Relaxed surfaces of SbMg2K3O6 (C2/m)

Miller indices refer to the conventional cell with roughly a = 5.4 Å, b = 9.4 Å, c = 6.5 Å, beta = 106.3°. A slab's termination, or an adsorbate's site, needn't be the most stable one. Unless it was free, the lattice is the bulk crystal's, which may come from another functional.

A (001) slab (18 K, 12 Mg, 36 O and 6 Sb atoms), relaxed in r2SCAN+rVV10 with the first 30 atoms held:
72
Lattice="5.4323 0 0 -0.0085 9.4042 0 0 0 33.6586" pbc="T T F"
K 4.465 1.597 13.813
K 1.806 3.131 13.813
K 4.579 4.664 13.813
K 1.744 6.299 13.813
K 4.517 7.833 13.813
K 1.858 9.366 13.813
O 0.044 0.077 15.744
O 2.756 4.779 15.744
O 2.617 1.564 15.762
O 0.043 3.048 15.762
O 5.328 6.266 15.762
O 2.755 7.75 15.762
Sb 0.899 1.559 16.829
Mg 3.612 3.127 16.829
Mg 0.898 4.693 16.829
Sb 3.611 6.261 16.829
Mg 0.892 7.83 16.829
Mg 3.61 9.395 16.829
O 1.755 0.07 17.896
O 4.614 1.554 17.896
O 1.754 3.041 17.914
O 4.467 4.772 17.896
O 1.894 6.256 17.896
O 4.466 7.743 17.914
K 2.766 1.521 19.846
K 5.364 3.156 19.846
K 2.705 4.69 19.846
K 0.045 6.223 19.846
K 2.644 7.858 19.846
K 5.417 9.392 19.846
K 0.966 1.604 8.036
K 0.648 4.924 8.046
K 2.883 7.867 8.067
O 4.59 1.456 9.704
O 1.815 3.263 9.663
O 4.418 4.725 9.737
O 1.874 6.224 9.733
O 1.722 9.381 9.725
O 4.581 7.897 9.765
Mg 2.745 1.564 10.746
Mg 5.406 3.132 10.79
Sb 2.717 4.707 10.758
Mg 5.413 6.291 10.806
Sb -0.009 9.389 10.778
Mg 2.707 7.83 10.916
O 3.553 3.207 11.828
O 1.004 4.702 11.843
O 0.858 1.476 11.852
O 3.557 6.171 11.903
O 0.853 7.924 11.89
O 3.715 9.403 11.875
O 0.94 1.642 21.807
O 3.507 3.119 21.783
O 0.937 4.599 21.769
O 3.665 6.352 21.755
O 0.786 7.82 21.816
O 3.669 9.315 21.831
Mg 4.515 4.692 22.742
Mg 4.485 1.554 22.912
Sb 1.798 3.133 22.881
Mg 1.809 6.231 22.852
Sb 4.506 7.815 22.9
Mg 1.816 9.39 22.869
O 0.068 3.141 23.934
O 2.641 4.625 23.894
O 5.348 6.298 23.926
O 2.804 7.797 23.922
O 2.641 1.662 23.954
O 5.408 9.26 23.996
K 0.832 1.514 25.623
K 4.339 4.655 25.592
K 1.141 7.599 25.613
